Relaxed surfaces of BiAlO3 (Pcca)

Miller indices refer to the conventional cell with roughly a = 5.3 Å, b = 5.1 Å, c = 9.9 Å. A slab's termination, or an adsorbate's site, needn't be the most stable one. Unless it was free, the lattice is the bulk crystal's, which may come from another functional.

A (100) slab with H2O added as an adsorbate (Al16Bi16H2O49), relaxed in r2SCAN with the first 22 atoms held:
83
Lattice="9.9041 0 0 0 10.1032 0 0 0 25.1312" pbc="T T F"
Bi 9.239 0.029 6.17
Bi 4.293 10.07 6.166
O 0.539 1.654 6.339
O 5.5 8.447 6.341
O 5.655 3.334 6.482
O 0.707 6.77 6.477
O 7.606 1.106 6.696
O 2.659 8.996 6.694
Bi 4.105 4.431 7.161
Bi 9.061 5.672 7.155
Al 6.474 2.147 7.482
Al 1.526 7.956 7.48
O 5.154 0.968 7.934
Al 0.724 2.404 7.876
O 0.412 4.143 7.889
O 5.366 5.96 7.892
Al 5.677 7.698 7.879
O 0.206 9.133 7.934
O 2.274 2.081 8.598
O 7.222 8.034 8.611
O 7.15 2.929 8.918
O 2.198 7.171 8.915
O 9.591 1.627 9.164
O 4.348 3.753 9.172
O 9.283 6.343 9.168
O 4.639 8.477 9.162
Bi 5.913 0.023 9.828
Bi 0.955 10.076 9.829
Al 3.334 2.489 9.906
Al 8.291 7.619 9.912
Bi 6.035 4.974 9.967
Bi 1.074 5.119 9.963
Al 8.412 2.576 10.1
Al 3.466 7.518 10.089
O 4.214 1.129 10.665
O 9.18 8.973 10.655
O 9.245 4.006 10.754
O 4.301 6.094 10.755
O 2.346 3.229 11.187
O 7.312 6.899 11.219
O 7.536 1.842 11.445
O 2.598 8.264 11.437
O 0.661 1.043 11.883
O 5.577 9.061 11.889
O 5.693 3.931 11.98
O 0.716 6.169 11.962
Al 1.471 2.481 12.531
Al 6.424 7.645 12.556
Bi 3.844 0.078 12.65
Al 6.563 2.56 12.744
Al 1.596 7.532 12.72
Bi 8.856 9.993 12.7
Bi 3.987 5.028 12.798
Bi 8.918 5.083 12.791
O 5.535 1.308 13.495
O 0.297 3.438 13.464
O 5.252 6.677 13.477
O 0.592 8.781 13.458
O 2.74 2.17 13.707
O 7.674 7.982 13.751
O 2.661 7.069 14.014
O 7.62 2.988 14.058
O 9.504 0.896 14.722
Al 9.179 2.63 14.731
O 4.74 4.09 14.721
O 9.666 6.005 14.713
Al 4.193 7.448 14.744
O 4.478 9.193 14.735
Al 3.4 2.942 15.148
Al 8.365 7.213 15.184
Bi 5.702 0.618 15.505
Bi 0.865 9.493 15.549
O 2.297 3.979 15.988
O 7.259 6.146 15.987
O 4.116 1.704 16.174
O 9.184 8.4 16.182
O 9.459 3.305 16.307
O 4.403 6.735 16.296
Bi 0.641 5.049 16.461
Bi 5.593 5.103 16.484
H 0.583 2.068 17.034
H 2.045 1.547 17.222
O 1.116 1.282 17.325

A (100) slab with H2O added as an adsorbate (Al16Bi16H2O49), relaxed in r2SCAN with the first 22 atoms held:
83
Lattice="9.9041 0 0 0 10.1032 0 0 0 25.1312" pbc="T T F"
Bi 9.239 0.029 6.17
Bi 4.293 10.07 6.166
O 0.539 1.654 6.339
O 5.5 8.447 6.341
O 5.655 3.334 6.482
O 0.707 6.77 6.477
O 7.606 1.106 6.696
O 2.659 8.996 6.694
Bi 4.105 4.431 7.161
Bi 9.061 5.672 7.155
Al 6.474 2.147 7.482
Al 1.526 7.956 7.48
O 5.154 0.968 7.934
Al 0.724 2.404 7.876
O 0.412 4.143 7.889
O 5.366 5.96 7.892
Al 5.677 7.698 7.879
O 0.206 9.133 7.934
O 2.274 2.081 8.598
O 7.222 8.034 8.611
O 7.15 2.929 8.918
O 2.198 7.171 8.915
O 9.595 1.635 9.173
O 4.345 3.753 9.169
O 9.286 6.354 9.162
O 4.641 8.482 9.151
Bi 5.912 0.019 9.825
Bi 0.952 10.078 9.832
Al 3.331 2.492 9.907
Al 8.292 7.622 9.915
Bi 6.028 4.983 9.969
Bi 1.079 5.111 9.956
Al 8.411 2.581 10.102
Al 3.474 7.523 10.078
O 4.206 1.126 10.673
O 9.168 8.983 10.685
O 9.222 4.02 10.765
O 4.29 6.101 10.761
O 2.312 3.239 11.16
O 7.319 6.893 11.216
O 2.614 8.309 11.407
O 7.575 1.8 11.457
O 0.688 1.04 11.929
O 5.685 3.893 11.92
O 0.741 6.177 11.929
O 5.583 9.049 11.877
Al 1.475 2.508 12.534
Al 6.44 7.641 12.557
Bi 3.861 0.081 12.659
Al 6.572 2.572 12.708
Al 1.669 7.489 12.67
Bi 8.88 10.02 12.734
Bi 3.996 5.008 12.82
Bi 8.913 5.132 12.792
O 0.67 8.734 13.448
O 5.604 1.291 13.49
O 0.295 3.458 13.472
O 5.329 6.619 13.49
O 2.79 2.212 13.651
O 7.722 8.014 13.718
O 2.772 6.958 13.887
O 7.598 3.181 13.97
H 1.123 9.08 14.261
Al 9.099 2.759 14.725
O 9.697 6.078 14.734
Al 4.23 7.405 14.733
O 4.599 9.128 14.684
O 9.254 0.999 14.84
O 4.736 4.049 14.757
Al 3.388 2.901 15.152
Al 8.38 7.263 15.184
Bi 5.73 0.576 15.485
O 1.781 9.594 15.729
H 2.524 0.115 15.845
O 7.255 6.178 15.937
O 2.246 3.897 15.983
O 4.061 1.564 16.092
O 9.337 3.409 16.307
O 4.394 6.684 16.287
O 8.971 8.485 16.29
Bi 0.651 5.056 16.467
Bi 5.634 5.09 16.467
Bi 0.01 0.124 16.64

A (100) slab with H2O added as an adsorbate (Al16Bi16H2O49), relaxed in r2SCAN with the first 22 atoms held:
83
Lattice="9.9041 0 0 0 10.1032 0 0 0 25.1312" pbc="T T F"
Bi 9.239 0.029 6.17
Bi 4.293 10.07 6.166
O 0.539 1.654 6.339
O 5.5 8.447 6.341
O 5.655 3.334 6.482
O 0.707 6.77 6.477
O 7.606 1.106 6.696
O 2.659 8.996 6.694
Bi 4.105 4.431 7.161
Bi 9.061 5.672 7.155
Al 6.474 2.147 7.482
Al 1.526 7.956 7.48
O 5.154 0.968 7.934
Al 0.724 2.404 7.876
O 0.412 4.143 7.889
O 5.366 5.96 7.892
Al 5.677 7.698 7.879
O 0.206 9.133 7.934
O 2.274 2.081 8.598
O 7.222 8.034 8.611
O 7.15 2.929 8.918
O 2.198 7.171 8.915
O 9.591 1.628 9.163
O 4.345 3.753 9.173
O 9.285 6.344 9.167
O 4.639 8.478 9.161
Bi 5.913 0.023 9.826
Bi 0.956 10.077 9.828
Al 3.333 2.488 9.908
Al 8.291 7.618 9.912
Bi 6.031 4.974 9.969
Bi 1.075 5.119 9.962
Al 8.413 2.577 10.099
Al 3.466 7.519 10.089
O 4.214 1.126 10.665
O 9.181 8.973 10.655
O 9.244 4.008 10.757
O 4.299 6.096 10.755
O 2.345 3.225 11.191
O 7.313 6.896 11.216
O 7.536 1.841 11.443
O 2.597 8.269 11.434
O 0.655 1.045 11.882
O 5.581 9.057 11.89
O 5.688 3.929 11.976
O 0.719 6.172 11.963
Al 1.471 2.479 12.535
Al 6.428 7.639 12.555
Bi 3.849 0.073 12.652
Al 6.559 2.56 12.737
Al 1.599 7.537 12.719
Bi 8.855 9.993 12.697
Bi 3.984 5.028 12.803
Bi 8.924 5.087 12.791
O 5.534 1.308 13.487
O 0.294 3.437 13.468
O 5.259 6.671 13.479
O 0.595 8.785 13.462
O 2.735 2.163 13.716
O 7.683 7.972 13.747
O 2.671 7.07 14.006
O 7.611 2.986 14.056
O 9.496 0.898 14.723
Al 9.168 2.631 14.727
O 4.731 4.092 14.725
O 9.677 6.003 14.719
Al 4.202 7.446 14.744
O 4.495 9.188 14.733
Al 3.41 2.925 15.153
Al 8.371 7.207 15.185
Bi 5.729 0.613 15.491
Bi 0.856 9.5 15.552
O 2.295 3.935 16.019
O 7.26 6.14 15.981
O 4.15 1.694 16.169
O 9.179 8.4 16.185
O 9.437 3.305 16.307
O 4.4 6.729 16.295
Bi 0.647 5.035 16.462
Bi 5.595 5.1 16.486
H 0.468 2.049 17.028
O 1.013 1.273 17.331
H 1.928 1.588 17.303
